Relaxed structures from a DFT study of atomic C adsorbed on Ru(0001) precovered with 3.9 O per nm²

They can include metastable forms and reference structures, such as a clean host or a free molecule. Learned potentials proposed many of the starting structures, and made any amorphous part.

A slab (CO4Ru64), relaxed in rev-vdW-DF2 with the first 32 atoms held:
69
Lattice="10.8425 0 0 -5.4212 9.3898 0 0 0 20" pbc="T T F"
Ru 0 1.565 6
Ru 2.711 1.565 6
Ru 5.421 1.565 6
Ru 8.132 1.565 6
Ru -1.355 3.912 6
Ru 1.355 3.912 6
Ru 4.066 3.912 6
Ru 6.777 3.912 6
Ru -2.711 6.26 6
Ru 0 6.26 6
Ru 2.711 6.26 6
Ru 5.421 6.26 6
Ru -4.066 8.607 6
Ru -1.355 8.607 6
Ru 1.355 8.607 6
Ru 4.066 8.607 6
Ru 1.355 0.783 8.138
Ru 4.066 0.783 8.138
Ru 6.777 0.783 8.138
Ru 9.487 0.783 8.138
Ru 0 3.13 8.138
Ru 2.711 3.13 8.138
Ru 5.421 3.13 8.138
Ru 8.132 3.13 8.138
Ru -1.355 5.477 8.138
Ru 1.355 5.477 8.138
Ru 4.066 5.477 8.138
Ru 6.777 5.477 8.138
Ru -2.711 7.825 8.138
Ru 0 7.825 8.138
Ru 2.711 7.825 8.138
Ru 5.421 7.825 8.138
Ru 6.787 3.911 10.237
Ru -0.012 1.564 10.283
Ru 2.736 1.574 10.298
Ru 5.402 1.579 10.296
Ru 8.142 1.573 10.291
Ru -1.36 3.892 10.297
Ru 1.366 3.918 10.251
Ru 4.072 3.888 10.298
Ru -2.734 6.265 10.296
Ru 0.022 6.269 10.255
Ru 2.691 6.262 10.293
Ru 5.438 6.257 10.291
Ru -4.069 8.598 10.284
Ru -1.341 8.601 10.253
Ru 1.351 8.592 10.29
Ru 4.07 8.602 10.25
Ru 1.356 0.784 12.306
Ru 6.76 0.767 12.31
Ru 4.045 5.473 12.31
Ru 4.064 0.874 12.398
Ru 9.476 0.865 12.396
Ru -0.055 3.073 12.379
Ru 2.797 3.077 12.398
Ru 5.347 3.088 12.402
Ru 8.208 3.106 12.392
Ru -1.376 5.468 12.365
Ru 1.373 5.507 12.44
Ru 6.795 5.545 12.39
Ru -2.789 7.807 12.382
Ru 0.043 7.824 12.441
Ru 2.674 7.806 12.391
Ru 5.495 7.771 12.395
C 4.08 8.608 13.42
O 6.776 3.904 13.547
O 1.387 3.798 13.57
O -0.071 6.213 13.649
O -1.432 8.678 13.572

A slab (CO4Ru64), relaxed in rev-vdW-DF2 with the first 32 atoms held:
69
Lattice="10.8425 0 0 -5.4212 9.3898 0 0 0 20" pbc="T T F"
Ru 0 1.565 6
Ru 2.711 1.565 6
Ru 5.421 1.565 6
Ru 8.132 1.565 6
Ru -1.355 3.912 6
Ru 1.355 3.912 6
Ru 4.066 3.912 6
Ru 6.777 3.912 6
Ru -2.711 6.26 6
Ru 0 6.26 6
Ru 2.711 6.26 6
Ru 5.421 6.26 6
Ru -4.066 8.607 6
Ru -1.355 8.607 6
Ru 1.355 8.607 6
Ru 4.066 8.607 6
Ru 1.355 0.783 8.138
Ru 4.066 0.783 8.138
Ru 6.777 0.783 8.138
Ru 9.487 0.783 8.138
Ru 0 3.13 8.138
Ru 2.711 3.13 8.138
Ru 5.421 3.13 8.138
Ru 8.132 3.13 8.138
Ru -1.355 5.477 8.138
Ru 1.355 5.477 8.138
Ru 4.066 5.477 8.138
Ru 6.777 5.477 8.138
Ru -2.711 7.825 8.138
Ru 0 7.825 8.138
Ru 2.711 7.825 8.138
Ru 5.421 7.825 8.138
Ru 6.784 3.908 10.23
Ru 0.018 6.257 10.243
Ru 4.072 8.601 10.246
Ru 0.006 1.552 10.3
Ru 2.721 1.57 10.257
Ru 5.405 1.573 10.291
Ru 8.144 1.572 10.295
Ru -1.367 3.909 10.301
Ru 1.371 3.918 10.261
Ru 4.062 3.892 10.309
Ru -2.721 6.246 10.276
Ru 2.695 6.261 10.295
Ru 5.431 6.257 10.294
Ru -4.077 8.614 10.274
Ru -1.338 8.61 10.293
Ru 1.355 8.601 10.27
Ru 6.722 0.749 12.318
Ru 4.04 5.464 12.323
Ru -2.76 7.786 12.314
Ru 1.358 0.74 12.375
Ru 4.152 0.74 12.399
Ru 9.497 0.854 12.398
Ru -0.068 3.095 12.394
Ru 5.386 3.115 12.383
Ru 8.207 3.103 12.396
Ru 2.755 3.151 12.449
Ru -1.394 5.493 12.364
Ru 1.394 5.472 12.443
Ru 6.787 5.534 12.383
Ru 2.664 7.803 12.386
Ru 5.503 7.781 12.392
Ru 0.002 7.905 12.395
C 4.074 8.591 13.414
O 2.759 1.46 13.591
O 1.282 3.846 13.64
O 6.79 3.907 13.559
O -0.059 6.326 13.581

A slab (CO4Ru64), relaxed in rev-vdW-DF2 with the first 32 atoms held:
69
Lattice="10.8425 0 0 -5.4212 9.3898 0 0 0 20" pbc="T T F"
Ru 0 1.565 6
Ru 2.711 1.565 6
Ru 5.421 1.565 6
Ru 8.132 1.565 6
Ru -1.355 3.912 6
Ru 1.355 3.912 6
Ru 4.066 3.912 6
Ru 6.777 3.912 6
Ru -2.711 6.26 6
Ru 0 6.26 6
Ru 2.711 6.26 6
Ru 5.421 6.26 6
Ru -4.066 8.607 6
Ru -1.355 8.607 6
Ru 1.355 8.607 6
Ru 4.066 8.607 6
Ru 1.355 0.783 8.138
Ru 4.066 0.783 8.138
Ru 6.777 0.783 8.138
Ru 9.487 0.783 8.138
Ru 0 3.13 8.138
Ru 2.711 3.13 8.138
Ru 5.421 3.13 8.138
Ru 8.132 3.13 8.138
Ru -1.355 5.477 8.138
Ru 1.355 5.477 8.138
Ru 4.066 5.477 8.138
Ru 6.777 5.477 8.138
Ru -2.711 7.825 8.138
Ru 0 7.825 8.138
Ru 2.711 7.825 8.138
Ru 5.421 7.825 8.138
Ru 5.429 1.561 10.245
Ru -2.712 6.261 10.242
Ru 2.725 1.545 10.289
Ru 8.138 1.537 10.289
Ru -0.004 1.563 10.25
Ru -1.337 3.927 10.285
Ru 1.331 3.926 10.281
Ru 4.09 3.91 10.289
Ru 6.753 3.927 10.288
Ru -0.003 6.237 10.285
Ru 5.421 6.236 10.287
Ru 2.71 6.264 10.251
Ru -4.045 8.62 10.288
Ru -1.38 8.621 10.288
Ru 1.383 8.616 10.289
Ru 4.042 8.621 10.276
Ru 2.711 3.13 12.299
Ru 8.134 3.123 12.306
Ru 0.007 7.826 12.306
Ru 4.001 0.733 12.393
Ru 1.46 0.756 12.395
Ru 6.829 0.752 12.38
Ru 0.005 3.225 12.384
Ru 5.431 3.211 12.393
Ru -1.278 5.432 12.39
Ru 1.275 5.425 12.384
Ru 4.141 5.401 12.395
Ru 6.704 5.433 12.404
Ru 5.464 7.8 12.381
Ru -2.708 7.91 12.404
Ru 9.453 0.829 12.462
Ru 2.654 7.831 12.461
O 5.421 1.565 13.537
O -2.701 6.254 13.537
C 4.135 8.568 13.483
O 0.12 1.663 13.572
O 2.686 6.108 13.572

A slab (CO4Ru64), relaxed in rev-vdW-DF2 with the first 32 atoms held:
69
Lattice="10.8425 0 0 -5.4212 9.3898 0 0 0 20" pbc="T T F"
Ru 0 1.565 6
Ru 2.711 1.565 6
Ru 5.421 1.565 6
Ru 8.132 1.565 6
Ru -1.355 3.912 6
Ru 1.355 3.912 6
Ru 4.066 3.912 6
Ru 6.777 3.912 6
Ru -2.711 6.26 6
Ru 0 6.26 6
Ru 2.711 6.26 6
Ru 5.421 6.26 6
Ru -4.066 8.607 6
Ru -1.355 8.607 6
Ru 1.355 8.607 6
Ru 4.066 8.607 6
Ru 1.355 0.783 8.138
Ru 4.066 0.783 8.138
Ru 6.777 0.783 8.138
Ru 9.487 0.783 8.138
Ru 0 3.13 8.138
Ru 2.711 3.13 8.138
Ru 5.421 3.13 8.138
Ru 8.132 3.13 8.138
Ru -1.355 5.477 8.138
Ru 1.355 5.477 8.138
Ru 4.066 5.477 8.138
Ru 6.777 5.477 8.138
Ru -2.711 7.825 8.138
Ru 0 7.825 8.138
Ru 2.711 7.825 8.138
Ru 5.421 7.825 8.138
Ru 2.724 1.555 10.249
Ru 5.415 1.555 10.25
Ru -2.703 6.25 10.244
Ru 0.002 6.249 10.246
Ru 4.068 8.611 10.24
Ru 0.008 1.55 10.282
Ru 8.131 1.55 10.284
Ru -1.356 3.941 10.282
Ru 1.362 3.927 10.286
Ru 4.07 3.903 10.284
Ru 6.773 3.926 10.285
Ru 2.707 6.253 10.285
Ru 5.431 6.252 10.282
Ru -4.07 8.622 10.282
Ru -1.354 8.626 10.318
Ru 1.363 8.619 10.284
Ru -0.049 3.124 12.314
Ru 8.18 3.126 12.317
Ru 4.072 5.409 12.331
Ru 1.358 0.786 12.369
Ru 6.783 0.781 12.37
Ru 9.488 0.886 12.39
Ru 2.679 3.219 12.393
Ru 5.454 3.226 12.398
Ru -1.357 5.439 12.439
Ru 1.431 5.448 12.399
Ru 6.706 5.449 12.399
Ru 2.672 7.823 12.381
Ru 5.463 7.821 12.378
Ru -2.736 7.864 12.378
Ru 0.026 7.861 12.375
Ru 4.062 0.735 12.454
C 4.072 8.637 13.413
O 2.643 1.643 13.606
O 5.497 1.639 13.596
O -2.8 6.296 13.597
O 0.097 6.29 13.594
